Relaxed structures from a DFT study of atomic O adsorbed on Mo(110) precovered with 2.3 (Cp) per nm²

They can include metastable forms and reference structures, such as a clean host or a free molecule. Learned potentials proposed many of the starting structures, and made any amorphous part.

A slab (C20H20Mo100O), relaxed in rev-vdW-DF2 with the first 50 atoms held:
141
Lattice="13.6343 0 0 -4.5448 12.8545 0 0 0 22.5" pbc="T T F"
Mo 0 0 6
Mo 2.727 0 6
Mo 5.454 0 6
Mo 8.181 0 6
Mo 10.907 0 6
Mo -0.909 2.571 6
Mo 1.818 2.571 6
Mo 4.545 2.571 6
Mo 7.272 2.571 6
Mo 9.998 2.571 6
Mo -1.818 5.142 6
Mo 0.909 5.142 6
Mo 3.636 5.142 6
Mo 6.363 5.142 6
Mo 9.089 5.142 6
Mo -2.727 7.713 6
Mo 0 7.713 6
Mo 2.727 7.713 6
Mo 5.454 7.713 6
Mo 8.181 7.713 6
Mo -3.636 10.284 6
Mo -0.909 10.284 6
Mo 1.818 10.284 6
Mo 4.545 10.284 6
Mo 7.272 10.284 6
Mo 0.909 1.286 8.226
Mo 3.636 1.286 8.226
Mo 6.363 1.286 8.226
Mo 9.089 1.286 8.226
Mo 11.816 1.286 8.226
Mo 0 3.856 8.226
Mo 2.727 3.856 8.226
Mo 5.454 3.856 8.226
Mo 8.181 3.856 8.226
Mo 10.907 3.856 8.226
Mo -0.909 6.427 8.226
Mo 1.818 6.427 8.226
Mo 4.545 6.427 8.226
Mo 7.272 6.427 8.226
Mo 9.999 6.427 8.226
Mo -1.818 8.998 8.226
Mo 0.909 8.998 8.226
Mo 3.636 8.998 8.226
Mo 6.363 8.998 8.226
Mo 9.089 8.998 8.226
Mo -2.727 11.569 8.226
Mo 0 11.569 8.226
Mo 2.727 11.569 8.226
Mo 5.454 11.569 8.226
Mo 8.181 11.569 8.226
Mo 5.459 0.01 10.408
Mo 10.877 0 10.447
Mo 7.29 2.59 10.436
Mo 12.716 2.559 10.441
Mo 3.647 5.115 10.438
Mo 0.918 5.152 10.446
Mo 5.434 7.701 10.438
Mo 10.903 7.704 10.426
Mo -0.896 10.302 10.446
Mo 4.543 10.263 10.433
Mo 2.708 0.018 10.464
Mo 1.792 2.585 10.452
Mo 4.552 2.553 10.461
Mo 10.009 2.578 10.464
Mo -1.8 5.137 10.47
Mo 6.368 5.141 10.46
Mo 9.102 5.156 10.451
Mo -0.02 7.729 10.476
Mo 2.706 7.702 10.467
Mo 8.166 7.726 10.468
Mo -3.611 10.268 10.463
Mo 1.834 10.275 10.462
Mo 7.267 10.296 10.452
Mo 3.614 12.846 10.463
Mo 9.081 12.845 10.487
Mo 3.574 1.301 12.544
Mo 2.762 3.864 12.545
Mo -0.913 6.443 12.542
Mo 9.995 6.426 12.543
Mo 9.1 8.999 12.542
Mo 2.775 11.527 12.535
Mo 8.153 3.86 12.641
Mo 1.809 6.438 12.551
Mo 4.563 6.449 12.62
Mo -0.027 11.545 12.577
Mo 8.23 11.515 12.595
Mo 5.456 11.646 12.595
Mo 6.307 1.241 12.666
Mo 0.887 1.301 12.702
Mo 11.812 1.305 12.694
Mo 8.978 1.376 12.667
Mo 5.482 3.835 12.668
Mo 10.952 3.814 12.68
Mo 0.02 3.899 12.68
Mo 7.234 6.455 12.676
Mo -1.84 8.969 12.711
Mo 0.91 9.049 12.713
Mo 3.651 8.986 12.696
Mo 6.364 9.019 12.659
Mo -2.693 11.585 12.709
O 6.876 12.377 13.836
C 8.24 2.652 14.644
C 7.01 3.528 14.643
C 4.436 7.632 14.646
C 0.141 10.461 14.632
C -1.089 11.336 14.636
C 7.752 1.251 14.724
C -0.576 1.663 14.66
C 11.788 2.47 14.694
C 5.848 2.602 14.719
C 5.657 6.753 14.657
C 6.823 7.664 14.734
C 4.93 9.027 14.727
C 0.541 2.623 14.757
C 12.213 3.888 14.756
C -0.343 9.064 14.759
C -2.249 10.418 14.762
C 6.317 1.248 14.906
C 0.011 3.954 14.928
C 6.366 9.025 14.896
C -1.776 9.066 14.951
H 8.365 0.437 15.125
H 1.525 2.353 15.145
H 4.877 2.91 15.122
H 11.571 4.687 15.142
H 7.794 7.352 15.133
H 4.325 9.845 15.131
H 13.079 0.722 15.217
H 0.273 8.263 15.181
H -3.207 10.736 15.186
H 1.002 10.78 15.231
H -1.071 12.251 15.238
H 10.982 2.117 15.346
H 9.071 2.958 15.286
H 7.026 4.404 15.298
H 5.631 5.862 15.29
H 3.579 7.328 15.254
H 6.936 9.838 15.345
H 5.754 0.456 15.398
H 0.551 4.788 15.37
H -2.335 8.277 15.452

A slab (C20H20Mo100O), relaxed in rev-vdW-DF2 with the first 50 atoms held:
141
Lattice="13.6343 0 0 -4.5448 12.8545 0 0 0 22.5" pbc="T T F"
Mo 0 0 6
Mo 2.727 0 6
Mo 5.454 0 6
Mo 8.181 0 6
Mo 10.907 0 6
Mo -0.909 2.571 6
Mo 1.818 2.571 6
Mo 4.545 2.571 6
Mo 7.272 2.571 6
Mo 9.998 2.571 6
Mo -1.818 5.142 6
Mo 0.909 5.142 6
Mo 3.636 5.142 6
Mo 6.363 5.142 6
Mo 9.089 5.142 6
Mo -2.727 7.713 6
Mo 0 7.713 6
Mo 2.727 7.713 6
Mo 5.454 7.713 6
Mo 8.181 7.713 6
Mo -3.636 10.284 6
Mo -0.909 10.284 6
Mo 1.818 10.284 6
Mo 4.545 10.284 6
Mo 7.272 10.284 6
Mo 0.909 1.286 8.226
Mo 3.636 1.286 8.226
Mo 6.363 1.286 8.226
Mo 9.089 1.286 8.226
Mo 11.816 1.286 8.226
Mo 0 3.856 8.226
Mo 2.727 3.856 8.226
Mo 5.454 3.856 8.226
Mo 8.181 3.856 8.226
Mo 10.907 3.856 8.226
Mo -0.909 6.427 8.226
Mo 1.818 6.427 8.226
Mo 4.545 6.427 8.226
Mo 7.272 6.427 8.226
Mo 9.999 6.427 8.226
Mo -1.818 8.998 8.226
Mo 0.909 8.998 8.226
Mo 3.636 8.998 8.226
Mo 6.363 8.998 8.226
Mo 9.089 8.998 8.226
Mo -2.727 11.569 8.226
Mo 0 11.569 8.226
Mo 2.727 11.569 8.226
Mo 5.454 11.569 8.226
Mo 8.181 11.569 8.226
Mo 1.803 2.557 10.443
Mo 7.275 2.553 10.435
Mo 0.929 5.119 10.445
Mo 3.634 5.152 10.444
Mo 9.115 5.152 10.444
Mo -2.732 7.744 10.429
Mo 5.455 7.691 10.441
Mo -0.895 10.288 10.42
Mo 4.553 10.271 10.429
Mo 7.256 10.272 10.435
Mo 9.087 12.845 10.408
Mo 5.452 0.014 10.456
Mo 4.53 2.579 10.474
Mo 9.985 2.586 10.46
Mo 12.706 2.571 10.466
Mo -1.795 5.147 10.467
Mo 6.383 5.114 10.471
Mo -0.018 7.708 10.475
Mo 2.713 7.723 10.486
Mo 8.178 7.707 10.453
Mo -3.637 10.284 10.478
Mo 1.815 10.292 10.462
Mo 3.655 12.832 10.47
Mo 6.382 12.848 10.467
Mo -1.802 12.85 10.456
Mo 11.781 1.316 12.548
Mo 5.47 3.83 12.548
Mo -0.872 6.399 12.534
Mo 4.66 6.364 12.547
Mo -2.735 11.574 12.532
Mo 9.106 1.25 12.555
Mo 0.941 1.322 12.584
Mo 6.367 1.293 12.564
Mo 9.986 6.417 12.595
Mo 1.845 6.453 12.635
Mo 6.355 8.996 12.605
Mo 9.047 9.012 12.646
Mo 2.77 11.555 12.558
Mo 3.6 1.297 12.689
Mo 0.022 3.84 12.7
Mo 8.184 3.811 12.721
Mo 2.75 3.917 12.704
Mo 10.917 3.899 12.711
Mo 7.323 6.375 12.678
Mo -1.813 9.021 12.716
Mo 0.858 9.049 12.705
Mo 3.64 8.987 12.65
Mo 5.445 11.504 12.705
Mo 0.018 11.584 12.698
Mo 8.193 11.594 12.677
O 2.278 8.038 13.841
C 2.064 1.548 14.638
C 0.816 2.395 14.64
C 10.166 5.298 14.646
C 6.152 10.173 14.648
C 8.941 6.169 14.66
C 7.342 9.257 14.657
C 8.535 10.13 14.732
C -1.81 10.754 14.651
C 3.206 2.487 14.756
C 1.275 3.802 14.751
C 9.683 3.9 14.76
C 7.781 5.252 14.766
C -0.319 8.984 14.799
C 0.463 10.236 14.779
C -0.475 11.361 14.828
C 6.683 11.552 14.752
C 2.708 3.832 14.944
C -1.735 9.307 14.885
H -2.711 11.319 14.939
C 8.119 11.503 14.918
C 8.251 3.898 14.957
H -0.032 2.064 15.249
H 4.173 2.192 15.174
H 10.299 3.093 15.168
H 0.644 4.596 15.164
H 6.813 5.565 15.172
H 11.034 5.616 15.232
H 0.09 8.062 15.216
H 9.474 9.778 15.161
H 5.271 9.89 15.231
H 1.456 10.289 15.228
H 6.099 12.377 15.169
H 2.065 0.641 15.251
H 8.964 7.073 15.277
H 7.294 8.365 15.289
H 3.25 4.632 15.444
H 8.704 12.272 15.42
H 7.691 3.107 15.451
H -2.437 8.728 15.488
H -0.307 12.224 15.477

A slab (C20H20Mo100O), relaxed in rev-vdW-DF2 with the first 50 atoms held:
141
Lattice="13.6343 0 0 -4.5448 12.8545 0 0 0 22.5" pbc="T T F"
Mo 0 0 6
Mo 2.727 0 6
Mo 5.454 0 6
Mo 8.181 0 6
Mo 10.907 0 6
Mo -0.909 2.571 6
Mo 1.818 2.571 6
Mo 4.545 2.571 6
Mo 7.272 2.571 6
Mo 9.998 2.571 6
Mo -1.818 5.142 6
Mo 0.909 5.142 6
Mo 3.636 5.142 6
Mo 6.363 5.142 6
Mo 9.089 5.142 6
Mo -2.727 7.713 6
Mo 0 7.713 6
Mo 2.727 7.713 6
Mo 5.454 7.713 6
Mo 8.181 7.713 6
Mo -3.636 10.284 6
Mo -0.909 10.284 6
Mo 1.818 10.284 6
Mo 4.545 10.284 6
Mo 7.272 10.284 6
Mo 0.909 1.286 8.226
Mo 3.636 1.286 8.226
Mo 6.363 1.286 8.226
Mo 9.089 1.286 8.226
Mo 11.816 1.286 8.226
Mo 0 3.856 8.226
Mo 2.727 3.856 8.226
Mo 5.454 3.856 8.226
Mo 8.181 3.856 8.226
Mo 10.907 3.856 8.226
Mo -0.909 6.427 8.226
Mo 1.818 6.427 8.226
Mo 4.545 6.427 8.226
Mo 7.272 6.427 8.226
Mo 9.999 6.427 8.226
Mo -1.818 8.998 8.226
Mo 0.909 8.998 8.226
Mo 3.636 8.998 8.226
Mo 6.363 8.998 8.226
Mo 9.089 8.998 8.226
Mo -2.727 11.569 8.226
Mo 0 11.569 8.226
Mo 2.727 11.569 8.226
Mo 5.454 11.569 8.226
Mo 8.181 11.569 8.226
Mo 5.445 0.028 10.439
Mo 1.796 2.556 10.433
Mo 7.272 2.551 10.42
Mo 3.627 5.14 10.406
Mo 5.44 7.702 10.44
Mo 10.9 7.706 10.44
Mo -0.889 10.295 10.449
Mo 2.727 -0.001 10.456
Mo 10.898 0.009 10.489
Mo 4.53 2.59 10.464
Mo 9.98 2.576 10.459
Mo 12.706 2.57 10.453
Mo -1.799 5.144 10.451
Mo 0.924 5.139 10.458
Mo 6.377 5.128 10.465
Mo 9.094 5.153 10.484
Mo -0.023 7.729 10.46
Mo 2.701 7.721 10.466
Mo 8.171 7.726 10.473
Mo -3.613 10.258 10.46
Mo 1.831 10.292 10.466
Mo 4.547 10.274 10.459
Mo 7.263 10.298 10.454
Mo 3.635 12.831 10.454
Mo 9.085 12.837 10.458
Mo 5.481 3.854 12.537
Mo -0.882 6.411 12.539
Mo 1.781 6.477 12.541
Mo 9.088 8.983 12.547
Mo 0.942 1.319 12.602
Mo 6.312 1.306 12.559
Mo 9.028 1.419 12.637
Mo 9.978 6.407 12.592
Mo 4.544 6.474 12.585
Mo 8.246 11.528 12.592
Mo -0.016 11.572 12.617
Mo 2.779 11.609 12.564
Mo 5.443 11.647 12.638
Mo 3.596 1.334 12.675
Mo 11.767 1.285 12.666
Mo 0.024 3.816 12.68
Mo 2.743 3.912 12.668
Mo 10.967 3.873 12.682
Mo 7.188 6.449 12.704
Mo -1.839 8.957 12.702
Mo 3.64 9.004 12.703
Mo 6.366 9.027 12.68
Mo 0.912 9.059 12.713
Mo -2.693 11.539 12.665
Mo 8.114 3.873 12.756
O 6.931 12.426 13.827
C 1.993 1.617 14.647
C 10.304 2.373 14.639
C 0.768 2.494 14.642
C 5.665 6.691 14.643
C 4.428 7.551 14.641
C 0.137 10.402 14.642
C 3.158 2.535 14.732
C 8.804 2.549 14.67
C 1.257 3.89 14.741
C 9.838 4.675 14.714
C 6.816 7.622 14.748
C 4.898 8.955 14.74
C -1.082 11.287 14.653
C -0.36 9.008 14.754
C -2.251 10.379 14.755
C 10.906 3.698 14.853
C 2.693 3.891 14.913
C 8.527 4.001 14.858
C -1.792 9.023 14.944
C 6.333 8.978 14.917
H 10.763 1.5 15.12
H 4.128 2.225 15.135
H 0.651 4.705 15.149
H 9.975 5.715 15.057
H 8.178 1.837 15.219
H -0.087 2.179 15.249
H 5.66 5.773 15.241
H 3.572 7.233 15.246
H 7.778 7.322 15.177
H 0.246 8.197 15.167
H 4.278 9.757 15.155
H -3.216 10.698 15.162
H 1.001 10.713 15.238
H 1.969 0.728 15.284
H -1.051 12.18 15.284
H 11.813 3.863 15.434
H 3.257 4.682 15.403
H -2.361 8.238 15.438
H 6.883 9.786 15.398
H 7.789 4.35 15.586

A slab (C20H20Mo100O), relaxed in rev-vdW-DF2 with the first 50 atoms held:
141
Lattice="13.6343 0 0 -4.5448 12.8545 0 0 0 22.5" pbc="T T F"
Mo 0 0 6
Mo 2.727 0 6
Mo 5.454 0 6
Mo 8.181 0 6
Mo 10.907 0 6
Mo -0.909 2.571 6
Mo 1.818 2.571 6
Mo 4.545 2.571 6
Mo 7.272 2.571 6
Mo 9.998 2.571 6
Mo -1.818 5.142 6
Mo 0.909 5.142 6
Mo 3.636 5.142 6
Mo 6.363 5.142 6
Mo 9.089 5.142 6
Mo -2.727 7.713 6
Mo 0 7.713 6
Mo 2.727 7.713 6
Mo 5.454 7.713 6
Mo 8.181 7.713 6
Mo -3.636 10.284 6
Mo -0.909 10.284 6
Mo 1.818 10.284 6
Mo 4.545 10.284 6
Mo 7.272 10.284 6
Mo 0.909 1.286 8.226
Mo 3.636 1.286 8.226
Mo 6.363 1.286 8.226
Mo 9.089 1.286 8.226
Mo 11.816 1.286 8.226
Mo 0 3.856 8.226
Mo 2.727 3.856 8.226
Mo 5.454 3.856 8.226
Mo 8.181 3.856 8.226
Mo 10.907 3.856 8.226
Mo -0.909 6.427 8.226
Mo 1.818 6.427 8.226
Mo 4.545 6.427 8.226
Mo 7.272 6.427 8.226
Mo 9.999 6.427 8.226
Mo -1.818 8.998 8.226
Mo 0.909 8.998 8.226
Mo 3.636 8.998 8.226
Mo 6.363 8.998 8.226
Mo 9.089 8.998 8.226
Mo -2.727 11.569 8.226
Mo 0 11.569 8.226
Mo 2.727 11.569 8.226
Mo 5.454 11.569 8.226
Mo 8.181 11.569 8.226
Mo 1.836 2.581 10.447
Mo 10.009 2.575 10.435
Mo 6.34 5.117 10.434
Mo 3.632 5.16 10.425
Mo -0.019 7.694 10.437
Mo -3.606 10.281 10.448
Mo 1.804 10.283 10.39
Mo 3.625 12.844 10.435
Mo 9.09 12.839 10.436
Mo 2.707 0.015 10.458
Mo 5.432 0.012 10.462
Mo 10.895 0.002 10.475
Mo -0.892 2.55 10.471
Mo 4.558 2.571 10.466
Mo 7.299 2.553 10.481
Mo 0.909 5.138 10.451
Mo 9.09 5.135 10.45
Mo 11.809 5.126 10.461
Mo -2.729 7.723 10.47
Mo 2.726 7.72 10.471
Mo 5.473 7.704 10.478
Mo 8.189 7.728 10.469
Mo -0.891 10.286 10.458
Mo 4.566 10.271 10.464
Mo 7.282 10.283 10.475
Mo 11.823 1.269 12.544
Mo 5.456 3.858 12.548
Mo 3.618 9.039 12.537
Mo -0.041 11.626 12.539
Mo 10.941 3.836 12.562
Mo 2.726 3.86 12.609
Mo 8.211 3.861 12.583
Mo 7.305 6.322 12.577
Mo 1.777 6.435 12.645
Mo 4.582 6.438 12.637
Mo -0.873 6.456 12.637
Mo 0.952 9.056 12.645
Mo -2.734 11.514 12.554
Mo 8.19 11.537 12.566
Mo 2.755 11.606 12.559
Mo 0.897 1.249 12.706
Mo 3.632 1.317 12.71
Mo 6.38 1.255 12.709
Mo 9.116 1.309 12.719
Mo 0.046 3.816 12.675
Mo 10.016 6.396 12.737
Mo 9.044 8.943 12.667
Mo -1.755 8.982 12.68
Mo 5.456 11.564 12.688
Mo 6.395 8.991 12.758
O 4.829 8.115 13.845
C 2.88 2.689 14.647
C 0.305 6.776 14.623
C -0.909 7.674 14.64
C 3.859 11.77 14.628
C 2.618 12.623 14.636
C 1.666 3.578 14.657
C 7.272 6.825 14.741
C 1.486 7.679 14.687
C 9.385 7.924 14.73
C 7.908 8.166 14.65
C -0.398 9.064 14.723
C 7.624 1.173 14.756
C 2.376 1.298 14.752
C 0.492 2.677 14.753
C 8.319 5.832 14.778
C 5.005 12.702 14.751
C 9.059 1.196 14.947
C 0.943 1.317 14.943
C 9.616 6.479 14.898
C 1.036 9.04 14.881
H 8.151 4.803 15.124
H 2.462 7.364 15.07
H -0.991 9.887 15.133
H 2.98 0.481 15.158
H 6.994 1.962 15.182
H -0.472 3.001 15.158
H 3.745 2.994 15.244
H 6.296 6.682 15.206
H 10.031 8.639 15.246
H 3.862 10.84 15.207
H 1.761 12.29 15.231
H 5.968 12.397 15.172
H 1.702 4.474 15.282
H 0.278 5.9 15.278
H -1.725 7.387 15.307
H 7.493 8.984 15.257
H 1.626 9.827 15.349
H 0.37 0.53 15.427
H 9.605 1.983 15.463
H 10.414 6.061 15.514
